Relaxed point defects in HfZr3C4 (Pm-3m)

Each is one defect in a periodic cell, named by the atoms that it adds and removes. Nearby atoms may have rearranged, and its site needn't be the most stable one. Unless it was free, the lattice is the bulk crystal's, which may come from another functional.

Ca in place of one Hf atom (C32CaHf7Zr24), relaxed in r2SCAN:
64
Lattice="9.3877 0 0 0 9.3877 0 0 0 9.3877" pbc="T T T"
Ca 0 0 0
C 2.451 0 0
Hf 4.694 0 0
C 6.937 0 0
Zr 2.349 2.349 0
Zr 7.039 2.349 0
C 4.694 2.36 0
C 0 2.451 0
Hf 0 4.694 0
C 2.36 4.694 0
Hf 4.694 4.694 0
C 7.028 4.694 0
C 0 6.937 0
Zr 2.349 7.039 0
C 4.694 7.028 0
Zr 7.039 7.039 0
Zr 2.349 0 2.349
Zr 7.039 0 2.349
Zr 0 2.349 2.349
C 2.346 2.346 2.346
Zr 4.694 2.349 2.349
C 7.042 2.346 2.346
Zr 2.349 4.694 2.349
C 4.694 4.694 2.349
Zr 7.039 4.694 2.349
Zr 0 7.039 2.349
C 2.346 7.042 2.346
Zr 4.694 7.039 2.349
C 7.042 7.042 2.346
C 4.694 0 2.36
C 0 4.694 2.36
C 0 0 2.451
Hf 0 0 4.694
C 2.36 0 4.694
Hf 4.694 0 4.694
C 7.028 0 4.694
Zr 2.349 2.349 4.694
C 4.694 2.349 4.694
Zr 7.039 2.349 4.694
C 0 2.36 4.694
Hf 0 4.694 4.694
C 2.349 4.694 4.694
Hf 4.694 4.694 4.694
C 7.038 4.694 4.694
C 0 7.028 4.694
Zr 2.349 7.039 4.694
C 4.694 7.038 4.694
Zr 7.039 7.039 4.694
C 0 0 6.937
Zr 2.349 0 7.039
C 4.694 0 7.028
Zr 7.039 0 7.039
Zr 0 2.349 7.039
C 2.346 2.346 7.042
Zr 4.694 2.349 7.039
C 7.042 2.346 7.042
C 0 4.694 7.028
Zr 2.349 4.694 7.039
C 4.694 4.694 7.038
Zr 7.039 4.694 7.039
Zr 0 7.039 7.039
C 2.346 7.042 7.042
Zr 4.694 7.039 7.039
C 7.042 7.042 7.042

Ca in place of one Zr atom (C32CaHf8Zr23), relaxed in r2SCAN:
64
Lattice="9.3877 0 0 0 9.3877 0 0 0 9.3877" pbc="T T T"
Hf 0.004 0.003 0.002
C 2.349 0.003 0.002
Hf 4.698 0.002 0.001
C 7.046 0.003 0.002
Zr 2.35 2.349 0.002
Zr 7.046 2.349 0.002
Hf 0.004 4.696 0.002
C 2.349 4.695 0.002
Hf 4.698 4.697 0.001
C 7.045 4.695 0.002
Zr 2.352 7.043 0
C 4.698 7.043 0
Zr 7.044 7.043 0
Zr 2.35 0.003 2.348
Zr 7.046 0.002 2.348
Ca 0.004 2.349 2.348
C 2.438 2.349 2.348
Zr 4.698 2.349 2.348
C 6.957 2.349 2.348
Zr 2.35 4.696 2.348
C 4.698 4.706 2.348
Zr 7.046 4.696 2.348
C 0.004 4.78 2.348
Zr 0.004 7.043 2.348
C 2.36 7.043 2.348
Zr 4.698 7.043 2.348
C 7.035 7.043 2.348
C 0.004 9.306 2.348
C 4.698 9.38 2.348
Hf 0.004 0.003 4.695
C 2.349 0.003 4.694
Hf 4.698 0.002 4.696
C 7.046 0.003 4.694
Zr 2.35 2.349 4.695
C 4.698 2.349 4.705
Zr 7.046 2.349 4.695
Hf 0.004 4.696 4.695
C 2.35 4.695 4.694
Hf 4.698 4.697 4.696
C 7.045 4.695 4.694
C 0.004 7.043 4.705
Zr 2.352 7.043 4.696
C 4.698 7.043 4.697
Zr 7.044 7.043 4.697
C 0.004 2.349 4.78
Zr 2.352 0.001 7.042
C 4.698 0 7.042
Zr 7.044 0.001 7.042
Zr 0.004 2.349 7.042
C 2.36 2.349 7.042
Zr 4.698 2.349 7.042
C 7.035 2.349 7.042
C 0.004 4.705 7.042
Zr 2.352 4.697 7.042
C 4.698 4.698 7.042
Zr 7.044 4.697 7.042
Zr 0.004 7.043 7.042
C 2.352 7.043 7.042
Zr 4.698 7.043 7.042
C 7.043 7.043 7.042
C 0.004 9.381 7.042
C 0.004 2.349 9.305
C 4.698 2.349 9.379
C 0.004 7.043 9.38

Ca in place of one C atom (C31CaHf8Zr24, net moment 0.9 μB), relaxed in r2SCAN:
64
Lattice="9.3877 0 0 0 9.3877 0 0 0 9.3877" pbc="T T T"
C 2.345 0.002 0.001
C 0.003 2.343 0.001
C 4.701 2.337 0.004
C 2.339 4.699 0.004
Hf 4.678 4.676 0.014
C 0.003 0.002 2.342
C 4.701 0.005 2.336
Zr 5.089 2.269 2.268
C 7.149 2.323 2.323
Zr 9.284 2.321 2.32
C 4.637 4.635 2.342
C 0.006 4.699 2.336
Zr 7.065 4.722 2.338
Zr 2.271 5.087 2.269
C 7.026 7.024 2.338
C 2.325 7.147 2.323
Zr 4.724 7.063 2.338
Zr 9.328 7.069 2.333
Zr 2.322 9.282 2.32
Zr 7.071 9.326 2.333
Ca 2.796 2.794 2.793
C 4.637 2.343 4.634
C 2.345 4.635 4.634
C 2.339 0.005 4.698
Hf 4.678 0.015 4.675
C 0.006 2.337 4.698
Zr 7.065 2.339 4.721
Hf 0.017 4.676 4.675
Hf 4.675 4.673 4.672
C 7.038 4.683 4.682
C 4.685 7.037 4.682
Zr 7.029 7.027 4.692
C 9.379 7.038 4.69
Zr 2.341 7.063 4.722
C 7.039 9.378 4.69
Hf 9.375 9.373 4.696
Zr 2.271 2.269 5.086
C 7.026 2.339 7.023
C 4.685 4.683 7.036
Zr 7.029 4.693 7.027
C 9.379 4.69 7.037
C 2.341 7.024 7.023
Zr 4.694 7.027 7.027
C 7.027 7.025 7.025
Zr 9.368 7.025 7.024
C 4.692 9.378 7.037
Zr 7.027 9.367 7.024
C 9.371 9.369 7.043
C 2.325 2.323 7.147
Zr 4.724 2.339 7.063
Zr 9.328 2.334 7.068
Zr 2.341 4.722 7.063
Zr 2.336 9.326 7.068
Zr 2.322 2.321 9.281
Zr 7.071 2.334 9.325
Zr 2.336 7.069 9.325
C 7.04 4.691 9.377
Hf 9.375 4.697 9.372
C 4.692 7.038 9.377
Zr 7.027 7.025 9.366
C 9.371 7.043 9.368
Hf 4.698 9.373 9.372
C 7.045 9.369 9.368
Hf 9.37 9.368 9.367
